Relaxed structures from a DFT study of MoF6 adsorbed on amorphous HfO2 with 6.7 OH per nm²

They can include metastable forms and reference structures, such as a clean host or a free molecule. Learned potentials proposed many of the starting structures, and made any amorphous part.

A slab (F6H14Hf28MoO63), relaxed in r2SCAN+rVV10 with the first 49 atoms held:
112
Lattice="11.0452 0 0 -0.3012 10.8186 0 0 0 34" pbc="T T F"
H 3.936 6.808 5
O 4.146 7.473 5.655
H 0.503 1.544 6.021
H 2.618 3.776 6.006
O 1.034 0.885 6.479
O 1.971 3.436 6.627
H 6.892 8.544 6.691
O 1.544 9.102 6.869
O 9.528 8.735 7.066
Hf 3.057 7.979 7.209
H 4.377 10.627 7.22
O 2.018 6.307 7.3
O 4.565 9.685 7.311
O 6.901 8.257 7.61
Hf -0.088 9.996 7.559
O 10.165 4.413 7.75
Hf 2.333 1.742 7.914
O 4.261 1.958 7.916
Hf 1.026 4.792 7.981
H 6.879 6.044 7.958
O 9.872 0.572 8.287
O 6.962 5.309 8.578
O 7.571 2.533 8.751
Hf 8.725 8.243 8.782
O 1.72 0.124 8.932
Hf 5.617 9.168 9.042
O 1.548 3.061 9.13
Hf 8.717 4.309 9.109
O 3.958 7.954 9.117
Hf 5.618 2.347 9.356
O 9.403 6.454 9.389
O 10.53 9.066 9.431
O 5.564 0.263 9.567
Hf 8.797 1.012 9.78
O 7.66 9.826 9.836
O 0.983 5.385 9.872
O 5.046 4.194 9.951
O 6.887 7.56 9.973
O 9.74 2.813 10.215
Hf 6.206 5.764 10.69
O 1.466 8.172 10.661
Hf 0.733 10.249 10.7
Hf -0.152 6.857 10.828
Hf 0.517 3.438 10.92
O 7.726 4.499 10.956
O 4.279 2.079 11.061
O 6.846 1.814 11.203
Hf 3.387 7.977 11.179
O 5.192 9.052 11.168
O 9.933 0.165 11.275
O 0.964 1.469 11.332
O 4.174 6.113 11.329
Hf 5.185 0.31 11.647
O 10.294 5.036 11.592
O 2.789 10.173 11.556
Hf 4.021 4.008 11.757
O 9.417 8.098 11.785
Hf 7.393 8.69 11.75
O 2.089 3.826 12.154
O 6.778 6.859 12.486
O 6.697 10.446 12.509
Hf 7.464 3.125 12.618
O 5.757 4.264 12.629
O 0.444 9.9 12.727
O 0.405 6.861 12.908
Hf 10.767 1.056 12.985
O 10.951 3.149 13.216
O 3.018 8.095 13.239
O 8.84 1.727 13.311
O 4.428 0.128 13.531
Hf 10.21 5.151 13.575
O 8.259 4.708 13.81
Hf 10.156 8.604 13.759
O 7.958 8.758 13.824
Hf 2.245 10.078 13.752
H 5.775 4.935 13.907
O 6.48 1.848 13.972
O 3.172 5.157 13.966
O 1.558 1.22 14.058
Hf 1.814 3.309 14.15
Hf 7.916 0.119 14.177
O 3.87 2.866 14.345
Hf 7.435 6.714 14.42
Hf 1.925 6.806 14.369
O 9.63 10.523 14.385
O 9.466 6.834 14.563
O 0.742 5.045 14.815
O 5.832 5.375 14.848
O 1.005 8.606 14.859
Hf 4.93 1.303 15.085
F 6.26 7.945 15.636
Hf 4.154 4.598 15.679
O 3.112 10.682 15.702
O 6.628 0.157 15.809
O 3.117 6.465 16.1
O 2.354 3.552 16.236
O 5.233 2.863 16.52
H 6.346 10.321 16.541
H 2.548 10.674 16.48
F 8.431 8.656 16.572
H 1.709 4.072 16.73
O 7.676 6.28 16.667
H 3.447 7.096 16.749
H 6.125 2.977 16.861
Mo 7.2 7.625 17.642
F 5.253 7.366 17.743
O 4.507 5.009 17.848
F 6.488 9.407 17.866
H 4.842 5.91 18.083
H 4.965 4.354 18.382
F 8.525 8.062 18.851
F 6.897 6.45 19.095

A slab (F6H14Hf28MoO63), relaxed in r2SCAN+rVV10 with the first 49 atoms held:
112
Lattice="11.0452 0 0 -0.3012 10.8186 0 0 0 34" pbc="T T F"
H 3.936 6.808 5
O 4.146 7.473 5.655
H 0.503 1.544 6.021
H 2.618 3.776 6.006
O 1.034 0.885 6.479
O 1.971 3.436 6.627
H 6.892 8.544 6.691
O 1.544 9.102 6.869
O 9.528 8.735 7.066
Hf 3.057 7.979 7.209
H 4.377 10.627 7.22
O 2.018 6.307 7.3
O 4.565 9.685 7.311
O 6.901 8.257 7.61
Hf -0.088 9.996 7.559
O 10.165 4.413 7.75
Hf 2.333 1.742 7.914
O 4.261 1.958 7.916
Hf 1.026 4.792 7.981
H 6.879 6.044 7.958
O 9.872 0.572 8.287
O 6.962 5.309 8.578
O 7.571 2.533 8.751
Hf 8.725 8.243 8.782
O 1.72 0.124 8.932
Hf 5.617 9.168 9.042
O 1.548 3.061 9.13
Hf 8.717 4.309 9.109
O 3.958 7.954 9.117
Hf 5.618 2.347 9.356
O 9.403 6.454 9.389
O 10.53 9.066 9.431
O 5.564 0.263 9.567
Hf 8.797 1.012 9.78
O 7.66 9.826 9.836
O 0.983 5.385 9.872
O 5.046 4.194 9.951
O 6.887 7.56 9.973
O 9.74 2.813 10.215
Hf 6.206 5.764 10.69
O 1.466 8.172 10.661
Hf 0.733 10.249 10.7
Hf -0.152 6.857 10.828
Hf 0.517 3.438 10.92
O 7.726 4.499 10.956
O 4.279 2.079 11.061
O 6.846 1.814 11.203
Hf 3.387 7.977 11.179
O 5.192 9.052 11.168
O 9.979 0.179 11.242
O 1.006 1.499 11.347
O 4.185 6.13 11.354
O 10.275 5.049 11.58
O 2.804 10.197 11.563
Hf 5.176 0.293 11.667
Hf 7.383 8.705 11.748
Hf 4.023 3.954 11.801
O 9.414 8.118 11.785
O 2.057 4.047 12.154
O 6.798 6.867 12.44
O 6.709 10.444 12.541
Hf 7.429 3.126 12.608
O 5.776 4.314 12.637
O 0.451 9.923 12.72
O 0.39 6.87 12.898
Hf 10.77 1.082 12.972
O -0.08 3.17 13.173
O 8.835 1.758 13.267
O 2.985 8.13 13.252
O 4.473 0.079 13.582
Hf 10.24 5.14 13.559
Hf 10.157 8.613 13.729
O 3.808 2.852 13.815
O 8.269 4.737 13.804
Hf 2.244 10.098 13.756
H 5.659 5.144 13.886
O 7.947 8.688 13.869
O 1.512 1.275 14.073
O 6.46 1.783 14.053
Hf 1.844 3.352 14.102
O 3.211 5.333 14.138
Hf 7.94 0.173 14.227
Hf 7.53 6.651 14.319
O 9.62 10.519 14.329
Hf 1.854 6.85 14.367
O 9.543 6.83 14.608
O 0.745 5.029 14.808
O 5.765 5.652 14.771
O 0.961 8.66 14.857
Hf 4.729 1.538 14.984
O 3.278 0.019 15.658
Hf 4.155 5.048 15.89
O 6.832 9.887 15.95
F 8.124 1.22 16.101
O 5.148 3.267 16.23
O 2.553 3.564 16.15
O 2.729 6.622 16.292
H 2.65 0.148 16.375
O 7.241 6.98 16.421
F 5.694 0.844 16.723
H 1.812 3.875 16.685
H 5.876 3.15 16.849
H 6.425 6.568 16.876
H 2.695 7.255 17.011
H 7.553 7.705 16.999
O 5.139 5.928 17.441
Mo 7.075 10.658 17.504
F 8.89 10.744 17.824
H 4.85 6.507 18.148
F 7.54 8.907 18.176
F 7.34 1.456 18.442
F 5.663 10.194 18.601

A slab (F6H14Hf28MoO63), relaxed in r2SCAN+rVV10 with the first 49 atoms held:
112
Lattice="11.0452 0 0 -0.3012 10.8186 0 0 0 34" pbc="T T F"
H 3.936 6.808 5
O 4.146 7.473 5.655
H 0.503 1.544 6.021
H 2.618 3.776 6.006
O 1.034 0.885 6.479
O 1.971 3.436 6.627
H 6.892 8.544 6.691
O 1.544 9.102 6.869
O 9.528 8.735 7.066
Hf 3.057 7.979 7.209
H 4.377 10.627 7.22
O 2.018 6.307 7.3
O 4.565 9.685 7.311
O 6.901 8.257 7.61
Hf -0.088 9.996 7.559
O 10.165 4.413 7.75
Hf 2.333 1.742 7.914
O 4.261 1.958 7.916
Hf 1.026 4.792 7.981
H 6.879 6.044 7.958
O 9.872 0.572 8.287
O 6.962 5.309 8.578
O 7.571 2.533 8.751
Hf 8.725 8.243 8.782
O 1.72 0.124 8.932
Hf 5.617 9.168 9.042
O 1.548 3.061 9.13
Hf 8.717 4.309 9.109
O 3.958 7.954 9.117
Hf 5.618 2.347 9.356
O 9.403 6.454 9.389
O 10.53 9.066 9.431
O 5.564 0.263 9.567
Hf 8.797 1.012 9.78
O 7.66 9.826 9.836
O 0.983 5.385 9.872
O 5.046 4.194 9.951
O 6.887 7.56 9.973
O 9.74 2.813 10.215
Hf 6.206 5.764 10.69
O 1.466 8.172 10.661
Hf 0.733 10.249 10.7
Hf -0.152 6.857 10.828
Hf 0.517 3.438 10.92
O 7.726 4.499 10.956
O 4.279 2.079 11.061
O 6.846 1.814 11.203
Hf 3.387 7.977 11.179
O 5.192 9.052 11.168
O 9.977 0.179 11.245
O 1.008 1.498 11.349
O 4.187 6.138 11.354
O 10.276 5.053 11.594
O 2.805 10.192 11.575
Hf 5.174 0.3 11.676
Hf 7.389 8.712 11.746
Hf 4.019 3.952 11.795
O 9.424 8.12 11.793
O 2.049 4.071 12.133
O 6.819 6.873 12.435
O 6.706 10.447 12.545
Hf 7.417 3.133 12.611
O 5.778 4.353 12.624
O 0.45 9.922 12.724
O 0.404 6.859 12.915
Hf 10.765 1.081 12.975
O -0.071 3.168 13.166
O 8.831 1.776 13.271
O 2.99 8.113 13.261
O 4.468 0.092 13.597
Hf 10.252 5.138 13.577
O 3.808 2.824 13.67
Hf 10.163 8.617 13.738
O 8.274 4.741 13.819
H 5.656 5.2 13.824
Hf 2.248 10.086 13.756
O 7.952 8.695 13.871
O 6.428 1.799 14.044
O 1.513 1.272 14.072
Hf 1.855 3.347 14.06
O 3.203 5.272 14.146
Hf 7.92 0.201 14.229
Hf 7.541 6.679 14.316
O 9.609 10.528 14.332
Hf 1.873 6.84 14.39
O 9.554 6.833 14.622
O 5.752 5.712 14.721
O 0.772 4.995 14.829
O 0.967 8.649 14.863
Hf 4.655 1.584 14.979
O 3.26 0.007 15.656
Hf 4.227 5.019 15.857
O 2.845 3.276 16.037
O 6.839 9.941 15.956
F 8.083 1.297 16.085
O 5.375 3.323 16.113
H 6.332 3.295 16.223
O 2.854 6.624 16.262
H 2.635 0.076 16.383
O 7.169 7.073 16.402
F 5.633 0.842 16.701
H 2.341 3.11 16.84
H 6.351 6.675 16.861
H 2.937 7.192 17.031
H 7.481 7.808 16.969
O 5.13 5.919 17.468
Mo 7.04 10.736 17.506
F 9.149 0.051 17.854
H 5.543 5.385 18.154
F 7.54 8.991 18.167
F 7.271 1.553 18.409
F 5.657 10.267 18.629

A slab (H14Hf28O63), relaxed in r2SCAN+rVV10 with the first 49 atoms held:
105
Lattice="11.0452 0 0 -0.3012 10.8186 0 0 0 30" pbc="T T F"
H 3.936 6.808 5
O 4.146 7.473 5.655
H 0.503 1.544 6.021
H 2.618 3.776 6.006
O 1.034 0.885 6.479
O 1.971 3.436 6.627
H 6.892 8.544 6.691
O 1.544 9.102 6.869
O 9.528 8.735 7.066
Hf 3.057 7.979 7.209
H 4.377 10.627 7.22
O 2.018 6.307 7.3
O 4.565 9.685 7.311
O 6.901 8.257 7.61
Hf -0.088 9.996 7.559
O 10.165 4.413 7.75
Hf 2.333 1.742 7.914
O 4.261 1.958 7.916
Hf 1.026 4.792 7.981
H 6.879 6.044 7.958
O 9.872 0.572 8.287
O 6.962 5.309 8.578
O 7.571 2.533 8.751
Hf 8.725 8.243 8.782
O 1.72 0.124 8.932
Hf 5.617 9.168 9.042
O 1.548 3.061 9.13
Hf 8.717 4.309 9.109
O 3.958 7.954 9.117
Hf 5.618 2.347 9.356
O 9.403 6.454 9.389
O 10.53 9.066 9.431
O 5.564 0.263 9.567
Hf 8.797 1.012 9.78
O 7.66 9.826 9.836
O 0.983 5.385 9.872
O 5.046 4.194 9.951
O 6.887 7.56 9.973
O 9.74 2.813 10.215
Hf 6.206 5.764 10.69
O 1.466 8.172 10.661
Hf 0.733 10.249 10.7
Hf -0.152 6.857 10.828
Hf 0.517 3.438 10.92
O 7.726 4.499 10.956
O 4.279 2.079 11.061
O 6.846 1.814 11.203
Hf 3.387 7.977 11.179
O 5.192 9.052 11.168
O 9.957 0.164 11.263
O 0.98 1.477 11.338
O 4.173 6.113 11.328
O 2.797 10.178 11.55
Hf 5.154 0.3 11.635
O 10.298 5.037 11.594
Hf 7.383 8.696 11.744
Hf 4.026 4.005 11.766
O 9.406 8.091 11.79
O 2.09 3.87 12.16
O 6.733 6.885 12.467
O 6.691 10.459 12.487
Hf 7.481 3.125 12.61
O 5.773 4.242 12.609
O 0.451 9.903 12.728
O 0.391 6.87 12.917
Hf 10.79 1.062 12.99
O -0.07 3.154 13.229
O 3.018 8.108 13.241
O 8.861 1.724 13.261
O 4.433 0.149 13.532
Hf 10.225 5.152 13.58
O 8.282 4.697 13.804
Hf 10.158 8.594 13.752
O 7.941 8.763 13.835
Hf 2.248 10.084 13.76
H 5.797 4.866 13.925
O 3.203 5.197 14.014
Hf 7.914 0.128 14.14
O 1.574 1.224 14.069
O 6.563 1.863 14.091
Hf 1.863 3.327 14.162
O 3.904 2.857 14.303
Hf 7.42 6.694 14.377
Hf 1.931 6.8 14.374
O 9.63 10.518 14.393
O 9.46 6.838 14.618
O 0.747 5.048 14.819
O 5.881 5.309 14.844
O 0.994 8.619 14.859
Hf 4.931 1.324 15.086
O 3.116 10.677 15.709
O 6.249 10.701 15.712
Hf 4.189 4.671 15.803
O 6.642 7.644 15.957
H 6.155 9.773 16.001
O 2.352 3.587 16.247
O 2.962 6.457 16.166
H 6.054 7.141 16.54
H 2.512 10.733 16.455
O 5.05 2.804 16.61
H 1.681 4.16 16.635
H 3.167 6.92 16.982
H 5.463 2.808 17.475
O 4.907 5.531 17.493
H 5.641 5.199 18.012
